Relaxed structures: I4/mmm Li2CN2(101) on R-3m MgCN2(01-12)

4 cells of Li2CN2(101) on 4 of MgCN2(01-12), with [11-1] along [01-1-1]; the film is strained by +0.1% and −4.5% in the plane and +1.9% along its normal. The learned potential PET-MAD placed the film on the substrate, for up to three pairs of terminations. DFT then relaxed up to 6 Å on each side of the interface, with the rest of the substrate held and the rest of the film rigid, and the same atoms of each slab alone.

The interface (52 C, 48 Li, 28 Mg and 104 N atoms), relaxed in r2SCAN+rVV10:
232
Lattice="0 5.0642 0 -12.9714 0 0 0 0 50.4" pbc="T T F"
N -11.352 2.479 6.721
N -8.109 2.479 6.721
N -4.866 2.479 6.721
N -1.623 2.479 6.721
C -11.35 1.314 7.046
C -8.107 1.314 7.046
C -4.864 1.314 7.046
C -1.621 1.314 7.046
Mg -9.73 3.781 7.16
Mg -6.487 3.781 7.16
Mg -3.244 3.781 7.16
Mg -0.001 3.781 7.16
N -11.351 0.133 7.414
N -8.108 0.133 7.414
N -4.865 0.133 7.414
N -1.622 0.133 7.414
N -9.73 3.556 9.293
N -6.487 3.556 9.293
N -3.244 3.556 9.293
N -0.001 3.556 9.293
C -9.73 2.411 9.706
C -6.487 2.411 9.706
C -3.244 2.411 9.706
C -0.001 2.411 9.706
Mg -11.351 4.945 9.655
Mg -8.108 4.945 9.655
Mg -4.866 4.945 9.655
Mg -1.623 4.945 9.655
N -9.729 1.263 10.118
N -6.486 1.263 10.118
N -3.243 1.263 10.118
N -0.001 1.263 10.118
N -11.35 4.582 11.837
N -8.107 4.582 11.837
N -4.864 4.582 11.837
N -1.621 4.582 11.837
Mg -9.729 0.911 12.29
Mg -6.486 0.911 12.29
Mg -3.243 0.911 12.29
Mg 0 0.911 12.29
C -11.35 3.443 12.29
C -8.107 3.443 12.29
C -4.864 3.443 12.29
C -1.621 3.443 12.29
N -11.35 2.304 12.744
N -8.107 2.304 12.744
N -4.864 2.304 12.744
N -1.621 2.304 12.744
N -9.729 0.556 14.447
N -6.486 0.556 14.447
N -3.243 0.556 14.447
N 0 0.556 14.447
Mg -11.35 1.949 14.9
Mg -8.107 1.949 14.9
Mg -4.864 1.949 14.9
Mg -1.621 1.949 14.9
C -9.729 4.481 14.9
C -6.486 4.481 14.9
C -3.243 4.481 14.9
C 0 4.481 14.9
N -9.729 3.343 15.353
N -6.486 3.343 15.353
N -3.243 3.343 15.353
N 0 3.343 15.353
N -11.35 1.594 17.056
N -8.107 1.594 17.056
N -4.864 1.594 17.056
N -1.621 1.594 17.056
C -11.35 0.456 17.509
C -8.107 0.456 17.509
C -4.864 0.456 17.509
C -1.621 0.456 17.509
Mg -9.729 2.988 17.509
Mg -6.486 2.988 17.509
Mg -3.243 2.988 17.509
Mg 0 2.988 17.509
N -11.35 4.381 17.962
N -8.107 4.381 17.962
N -4.864 4.381 17.962
N -1.621 4.381 17.962
N -6.518 2.643 19.691
N -3.232 2.58 19.709
N -12.951 2.669 19.695
N -9.732 2.713 19.696
C -3.238 1.434 20.142
C -6.488 1.5 20.129
C -0.007 1.513 20.082
C -9.734 1.56 20.098
Mg -1.635 4.001 20.136
Mg -11.337 4.084 20.111
Mg -8.099 4.085 20.139
Mg -4.882 3.997 20.153
N -9.737 0.412 20.506
N -0.032 0.357 20.474
N -3.244 0.29 20.572
N -6.459 0.361 20.567
N -4.922 3.635 22.325
N -11.334 3.911 22.376
N -8.183 3.889 22.376
N -1.527 3.689 22.458
Mg -0.012 0.162 22.571
Mg -9.741 0.259 22.676
C -4.854 2.482 22.745
C -11.383 2.72 22.676
C -8.123 2.706 22.693
Mg -6.487 0.064 22.799
C -1.608 2.488 22.758
Mg -3.242 4.961 22.754
N -8.064 1.532 22.993
N -11.419 1.551 23
N -4.792 1.333 23.142
N -1.688 1.322 23.059
Li -4.686 0.554 24.948
Li -7.936 1.409 24.969
Li -1.443 3.855 25.016
Li -11.235 2.298 25.074
N -3.438 4.055 25.084
N -6.558 5.024 25.141
N -9.759 0.985 25.491
N -0.189 2.483 25.554
C -3.765 3.015 25.658
C -6.956 3.992 25.681
C -0.525 1.373 25.914
C -10.18 4.972 25.891
N -7.356 2.967 26.219
N -0.862 0.246 26.28
N -4.069 1.981 26.255
N -10.613 3.894 26.285
Li -2.83 0.322 26.598
Li -6.04 1.521 26.652
Li -9.283 2.514 26.726
Li -12.553 3.872 26.743
Li -0.921 0.236 28.333
Li -4.111 1.692 28.291
Li -7.354 2.892 28.311
Li -10.622 4.001 28.356
N -2.929 0.103 28.659
N -6.086 1.351 28.668
N -9.277 2.554 28.773
N -12.586 3.834 28.792
C -6.447 0.295 29.183
C -9.675 1.489 29.233
C -12.961 2.76 29.245
C -3.254 4.109 29.188
N -10.077 0.426 29.692
N -0.363 1.684 29.701
N -3.574 3.048 29.718
N -6.809 4.306 29.697
Li -12.035 0.215 30.092
Li -2.306 1.481 30.092
Li -5.549 2.747 30.092
Li -8.792 4.013 30.092
Li -10.139 0.338 31.753
Li -0.41 1.604 31.753
Li -3.653 2.87 31.753
Li -6.896 4.136 31.753
N -12.117 0.102 32.142
N -2.389 1.368 32.142
N -5.632 2.634 32.142
N -8.875 3.9 32.142
C -2.74 0.298 32.632
C -5.983 1.564 32.632
C -9.226 2.83 32.632
C -12.468 4.096 32.632
N -6.334 0.494 33.124
N -9.577 1.76 33.124
N -12.819 3.026 33.124
N -3.091 4.292 33.124
Li -8.313 0.259 33.511
Li -11.555 1.525 33.511
Li -1.827 2.791 33.511
Li -5.07 4.057 33.511
Li -6.417 0.383 35.173
Li -9.66 1.649 35.173
Li -12.902 2.915 35.173
Li -3.174 4.181 35.173
N -8.395 0.146 35.562
N -11.638 1.412 35.562
N -1.909 2.678 35.562
N -5.152 3.944 35.562
C -11.989 0.342 36.052
C -2.26 1.608 36.052
C -5.503 2.874 36.052
C -8.746 4.14 36.052
N -2.611 0.538 36.544
N -5.854 1.804 36.544
N -9.097 3.07 36.544
N -12.34 4.336 36.544
Li -4.59 0.303 36.931
Li -7.833 1.569 36.931
Li -11.076 2.836 36.931
Li -1.347 4.101 36.931
Li -2.694 0.427 38.593
Li -5.937 1.693 38.593
Li -9.18 2.959 38.593
Li -12.423 4.225 38.593
N -4.673 0.191 38.981
N -7.915 1.457 38.981
N -11.158 2.723 38.981
N -1.43 3.989 38.981
C -8.277 0.39 39.46
C -11.52 1.656 39.46
C -1.792 2.922 39.46
C -5.035 4.188 39.46
N -11.883 0.591 39.941
N -2.155 1.857 39.941
N -5.397 3.123 39.941
N -8.64 4.389 39.941
Li -0.879 0.346 40.357
Li -4.121 1.612 40.357
Li -7.364 2.878 40.357
Li -10.607 4.144 40.357
Li -11.914 0.504 41.989
Li -2.185 1.771 41.989
Li -5.428 3.037 41.989
Li -8.671 4.303 41.989
N -0.897 0.292 42.419
N -4.139 1.558 42.419
N -7.382 2.824 42.419
N -10.625 4.09 42.419
C -4.507 0.479 42.88
C -7.75 1.745 42.88
C -10.992 3.011 42.88
C -1.264 4.277 42.88
N -8.115 0.673 43.332
N -11.358 1.939 43.332
N -1.629 3.205 43.332
N -4.872 4.471 43.332
Li -10.04 0.539 43.663
Li -0.311 1.805 43.663
Li -3.554 3.071 43.663
Li -6.797 4.337 43.663

The strained slab of I4/mmm Li2CN2(101) alone (24 C, 48 Li and 48 N atoms), relaxed in r2SCAN+rVV10:
120
Lattice="0 5.0642 0 -12.9714 0 0 0 0 32" pbc="T T F"
Li -4.699 0.128 6.687
Li -7.942 1.394 6.687
Li -11.185 2.66 6.687
Li -1.456 3.926 6.687
N -6.62 0.004 7.01
N -9.863 1.269 7.01
N -0.134 2.535 7.01
N -3.377 3.802 7.01
C -10.23 0.191 7.454
C -0.501 1.457 7.454
C -3.744 2.723 7.454
C -6.987 3.989 7.454
N -0.869 0.374 7.908
N -4.111 1.64 7.908
N -7.354 2.906 7.909
N -10.597 4.172 7.908
Li -2.823 0.165 8.343
Li -6.066 1.431 8.343
Li -9.309 2.697 8.343
Li -12.552 3.963 8.343
Li -0.893 0.314 9.979
Li -4.136 1.58 9.979
Li -7.379 2.846 9.979
Li -10.622 4.112 9.979
N -2.86 0.073 10.384
N -6.103 1.339 10.384
N -9.345 2.605 10.384
N -12.588 3.871 10.384
C -6.467 0.274 10.871
C -9.71 1.54 10.871
C -12.953 2.806 10.871
C -3.224 4.072 10.871
N -10.075 0.474 11.356
N -0.346 1.74 11.356
N -3.589 3.006 11.356
N -6.832 4.272 11.356
Li -12.038 0.228 11.745
Li -2.309 1.494 11.745
Li -5.552 2.76 11.745
Li -8.795 4.027 11.745
Li -10.142 0.352 13.407
Li -0.413 1.618 13.407
Li -3.656 2.884 13.407
Li -6.899 4.15 13.407
N -12.12 0.116 13.796
N -2.392 1.382 13.796
N -5.635 2.648 13.796
N -8.877 3.914 13.796
C -2.743 0.311 14.286
C -5.986 1.577 14.286
C -9.228 2.844 14.286
C -12.471 4.11 14.286
N -6.337 0.508 14.778
N -9.58 1.774 14.778
N -12.822 3.04 14.778
N -3.094 4.306 14.778
Li -8.316 0.273 15.165
Li -11.558 1.539 15.165
Li -1.83 2.805 15.165
Li -5.073 4.071 15.165
Li -6.42 0.396 16.826
Li -9.662 1.662 16.826
Li -12.905 2.928 16.826
Li -3.177 4.194 16.826
N -8.398 0.16 17.215
N -11.641 1.426 17.215
N -1.912 2.692 17.215
N -5.155 3.958 17.215
C -11.992 0.356 17.706
C -2.263 1.622 17.706
C -5.506 2.888 17.706
C -8.749 4.154 17.706
N -2.614 0.552 18.198
N -5.857 1.818 18.198
N -9.1 3.084 18.198
N -12.343 4.35 18.198
Li -4.593 0.317 18.585
Li -7.836 1.583 18.585
Li -11.079 2.849 18.585
Li -1.35 4.115 18.585
Li -2.697 0.441 20.246
Li -5.94 1.707 20.246
Li -9.183 2.973 20.246
Li -12.426 4.239 20.246
N -4.676 0.204 20.635
N -7.918 1.47 20.635
N -11.161 2.736 20.635
N -1.433 4.002 20.635
C -8.28 0.403 21.114
C -11.523 1.669 21.114
C -1.795 2.935 21.114
C -5.037 4.201 21.114
N -11.886 0.605 21.595
N -2.158 1.871 21.595
N -5.4 3.137 21.595
N -8.643 4.403 21.595
Li -0.881 0.36 22.011
Li -4.124 1.626 22.011
Li -7.367 2.892 22.011
Li -10.61 4.158 22.011
Li -11.916 0.518 23.643
Li -2.188 1.784 23.643
Li -5.431 3.05 23.643
Li -8.674 4.316 23.643
N -0.9 0.306 24.073
N -4.142 1.572 24.073
N -7.385 2.838 24.073
N -10.628 4.104 24.073
C -4.51 0.493 24.534
C -7.752 1.759 24.534
C -10.995 3.025 24.534
C -1.267 4.291 24.534
N -8.118 0.686 24.986
N -11.361 1.952 24.986
N -1.632 3.219 24.986
N -4.875 4.484 24.986
Li -10.043 0.552 25.317
Li -0.314 1.819 25.317
Li -3.557 3.084 25.317
Li -6.8 4.351 25.317
